Relaxed crystal structures

FeAl2Br8 (C2/m), relaxed in r2SCAN+U+rVV10:
{"group": "C2/m", "cell": {"a": 13.228, "b": 8.029, "c": 6.249, "beta": 93.06}, "sites": [["Fe", "2a", 0, 0, 0], ["Al", "4i", 0.1751, 0, 0.6262], ["Br", "4i", 0.1704, 0, 0.2522], ["Br", "4i", 0.3405, 0, 0.7363], ["Br", "8j", 0.0849, 0.2244, 0.7594]]}

FeBr3 (R-3c), relaxed in r2SCAN+U+rVV10:
{"group": "R-3c", "cell": {"a": 6.374, "c": 17.361}, "sites": [["Fe", "6b", 0, 0, 0], ["Br", "18e", 0.6583, 0, 0.25]]}

AgFeBr4 (P-42c), relaxed in r2SCAN+U+rVV10:
{"group": "P-42c", "cell": {"a": 5.794, "c": 11.196}, "sites": [["Ag", "2e", 0, 0, 0], ["Fe", "2b", 0.5, 0, 0.25], ["Br", "8n", 0.277, 0.2568, 0.1334]]}

FeBr2 (Pnma), relaxed in r2SCAN+U+rVV10:
{"group": "Pnma", "cell": {"a": 12.721, "b": 3.886, "c": 6.106}, "sites": [["Fe", "4c", 0.1282, 0.25, 1.0016], ["Br", "4c", 0.7919, 0.25, 0.2379], ["Br", "4c", 0.9589, 0.25, 0.7616]]}

FeBr2 (Pnnm), relaxed in HSE06+D3:
{"group": "Pnnm", "cell": {"a": 5.895, "b": 6.221, "c": 3.888}, "sites": [["Fe", "2a", 0, 0, 0], ["Br", "4g", 0.2654, 0.3344, 0]]}

Mn2FeBr6 (Pnnm), relaxed in r2SCAN+rVV10:
{"group": "Pnnm", "cell": {"a": 6.056, "b": 6.409, "c": 11.632}, "sites": [["Fe", "2a", 0, 0, 0], ["Mn", "4e", 0, 0, 0.3323], ["Br", "4g", 0.2599, 0.3316, 0], ["Br", "8h", 0.2657, 0.337, 0.336]]}

NaFeBr4 (P212121), relaxed in r2SCAN+U+rVV10:
{"group": "P2_12_12_1", "cell": {"a": 10.742, "b": 10.269, "c": 6.518}, "sites": [["Na", "4a", 0.0988, 0.2258, 0.6847], ["Fe", "4a", 0.0396, 0.4963, 0.2077], ["Br", "4a", 0.0345, 0.5022, 0.5707], ["Br", "4a", 0.1534, 0.3126, 0.1038], ["Br", "4a", 0.3388, 0.0088, 0.9364], ["Br", "4a", 0.364, 0.3142, 0.5743]]}
